Relaxed structures: Fm-3m LaP(100) on Fd-3m Ge(100)

4 cells of LaP(100) on 5 of Ge(100), with [01-1] along [01-3]; the film is strained by +4.6% and +4.6% in the plane and −1.1% along its normal. The learned potential PET-MAD placed the film on the substrate, for up to three pairs of terminations. DFT then relaxed up to 6 Å on each side of the interface, with the rest of the substrate held and the rest of the film rigid, and the same atoms of each slab alone.

The interface (80 Ge, 10 H, 32 La and 32 P atoms), relaxed in r2SCAN+rVV10:
154
Lattice="4.0008 8.0016 0 -8.0016 4.0008 0 0 0 60.48" pbc="T T F"
H -2.807 2.016 7.628
H -1.188 2.007 7.633
H -6.807 6.016 7.628
H -5.189 6.008 7.633
H -2.807 6.016 7.628
H -1.188 6.008 7.633
H 1.194 6.016 7.628
H 2.812 6.008 7.633
H -2.807 10.017 7.628
H -1.188 10.009 7.633
Ge -3.996 2.009 8.573
Ge 0.005 2.009 8.573
Ge -3.996 6.01 8.573
Ge 0.005 6.01 8.573
Ge -3.996 10.011 8.573
Ge 0.003 0.008 9.95
Ge -3.997 4.009 9.95
Ge 0.003 4.009 9.95
Ge -3.997 8.01 9.95
Ge 0.003 8.01 9.95
Ge -5.998 4.005 11.359
Ge -1.997 4.005 11.359
Ge 2.004 4.005 11.359
Ge -1.997 8.006 11.359
Ge 2.004 8.006 11.359
Ge -1.999 2.005 12.78
Ge -6 6.005 12.78
Ge -1.999 6.005 12.78
Ge 2.001 6.005 12.78
Ge -2 10.006 12.78
Ge -4.001 2 14.197
Ge 0 2 14.197
Ge -4.001 6.001 14.197
Ge 0 6.001 14.197
Ge -4.001 10.002 14.197
Ge 0 0 15.611
Ge -4.001 4.001 15.611
Ge 0 4.001 15.611
Ge -4.001 8.002 15.611
Ge 0 8.002 15.611
Ge -6.001 4.001 17.026
Ge -2 4.001 17.026
Ge 2 4.001 17.026
Ge -2 8.002 17.026
Ge 2 8.002 17.026
Ge -2 2 18.44
Ge -6.001 6.001 18.44
Ge -2 6.001 18.44
Ge 2 6.001 18.44
Ge -2 10.002 18.44
Ge -4.001 2 19.855
Ge 0 2 19.855
Ge -4.001 6.001 19.855
Ge 0 6.001 19.855
Ge -4.001 10.002 19.855
Ge 0 0 21.269
Ge -4.001 4.001 21.269
Ge 0 4.001 21.269
Ge -4.001 8.002 21.269
Ge 0 8.002 21.269
Ge -6.001 4.001 22.684
Ge -2 4.001 22.684
Ge 2 4.001 22.684
Ge -2 8.002 22.684
Ge 2 8.002 22.684
Ge -2 2 24.098
Ge -6.001 6.001 24.098
Ge -2 6.001 24.098
Ge 2 6.001 24.098
Ge -2 10.002 24.098
Ge 0.022 2.046 25.501
Ge -4.034 5.973 25.504
Ge 0.013 6.088 25.478
Ge -3.992 9.938 25.526
Ge -0.023 9.971 25.564
Ge -7.973 3.998 26.837
Ge 0.056 4.12 26.846
Ge -4.094 3.999 26.944
Ge -4.056 7.913 26.981
Ge -0.029 7.97 27.049
Ge -1.99 4.076 28.129
Ge 2.098 8.039 28.32
Ge -6.094 4.008 28.431
Ge -2.092 7.826 28.446
Ge 1.942 4.07 28.479
Ge -1.537 2.153 29.448
Ge -6.944 6.098 29.728
Ge 2.971 6.123 29.69
Ge -2.526 9.888 29.684
Ge -1.548 5.726 29.837
P -2.523 4.826 31.947
La -3.327 7.745 31.941
La -5.374 3.593 31.971
P -6.453 6.503 32.004
La 0.489 5.687 32.059
P -4.656 10.545 32.068
La -1.519 1.438 32.218
P -0.378 8.606 32.157
P -5.518 3.643 34.93
La -2.462 4.677 34.949
P -3.508 7.677 34.927
P 0.491 5.598 34.994
La -6.481 6.631 34.973
La -0.525 8.668 35.014
La -4.491 10.602 35.005
P -1.49 1.729 35.058
La -1.496 1.644 37.953
La -5.497 3.644 37.953
P -2.497 4.644 37.953
La 0.504 5.644 37.953
P -6.498 6.645 37.953
La -3.497 7.645 37.953
P -0.496 8.645 37.953
P -4.497 10.645 37.953
P -1.496 1.644 40.944
P -5.497 3.644 40.944
La -2.497 4.644 40.944
P 0.504 5.644 40.944
La -6.498 6.645 40.944
P -3.497 7.645 40.944
La -0.496 8.645 40.944
La -4.497 10.645 40.944
La -1.496 1.644 43.935
La -5.497 3.644 43.935
P -2.497 4.644 43.935
La 0.504 5.644 43.935
P -6.498 6.645 43.935
La -3.497 7.645 43.935
P -0.496 8.645 43.935
P -4.497 10.645 43.935
P -1.496 1.644 46.926
P -5.497 3.644 46.926
La -2.497 4.644 46.926
P 0.504 5.644 46.926
La -6.498 6.645 46.926
P -3.497 7.645 46.926
La -0.496 8.645 46.926
La -4.497 10.645 46.926
La -1.493 1.651 49.889
La -5.494 3.651 49.889
P -2.506 4.65 49.903
La 0.508 5.652 49.889
P -6.507 6.651 49.903
La -3.493 7.652 49.889
P -0.506 8.651 49.903
P -4.507 10.652 49.903
P -1.498 1.651 52.833
P -5.498 3.651 52.833
La -2.495 4.654 52.756
P 0.503 5.651 52.833
La -6.496 6.654 52.756
P -3.498 7.652 52.833
La -0.495 8.655 52.756
La -4.496 10.655 52.756

The strained slab of Fm-3m LaP(100) alone (32 La and 32 P atoms), relaxed in r2SCAN+rVV10:
64
Lattice="4.0008 8.0016 0 -8.0016 4.0008 0 0 0 34.56" pbc="T T F"
La -1.502 1.649 6.924
La -5.503 3.649 6.924
P -2.503 4.65 6.879
La 0.499 5.65 6.924
P -6.503 6.65 6.879
La -3.502 7.65 6.924
P -0.502 8.65 6.879
P -4.503 10.651 6.879
P -1.503 1.648 9.804
P -5.504 3.648 9.804
La -2.501 4.647 9.804
P 0.497 5.649 9.804
La -6.502 6.648 9.804
P -3.503 7.649 9.804
La -0.501 8.648 9.804
La -4.502 10.649 9.804
La -1.502 1.644 12.794
La -5.503 3.644 12.794
P -2.502 4.644 12.794
La 0.499 5.645 12.794
P -6.503 6.645 12.794
La -3.502 7.645 12.794
P -0.502 8.645 12.794
P -4.502 10.646 12.794
P -1.502 1.644 15.784
P -5.503 3.644 15.784
La -2.502 4.644 15.784
P 0.499 5.645 15.784
La -6.503 6.645 15.784
P -3.502 7.645 15.784
La -0.502 8.645 15.784
La -4.502 10.646 15.784
La -1.502 1.644 18.775
La -5.503 3.644 18.775
P -2.502 4.644 18.775
La 0.499 5.645 18.775
P -6.503 6.645 18.775
La -3.502 7.645 18.775
P -0.502 8.645 18.775
P -4.502 10.646 18.775
P -1.502 1.644 21.766
P -5.503 3.644 21.766
La -2.502 4.644 21.766
P 0.499 5.645 21.766
La -6.503 6.645 21.766
P -3.502 7.645 21.766
La -0.502 8.645 21.766
La -4.502 10.646 21.766
La -1.498 1.651 24.729
La -5.499 3.652 24.729
P -2.512 4.651 24.744
La 0.502 5.652 24.729
P -6.512 6.651 24.744
La -3.498 7.652 24.729
P -0.511 8.651 24.744
P -4.512 10.652 24.744
La -2.501 4.654 27.596
La -6.502 6.654 27.596
La -0.5 8.655 27.596
La -4.501 10.655 27.596
P -1.503 1.651 27.674
P -5.504 3.651 27.674
P 0.498 5.652 27.674
P -3.503 7.652 27.674
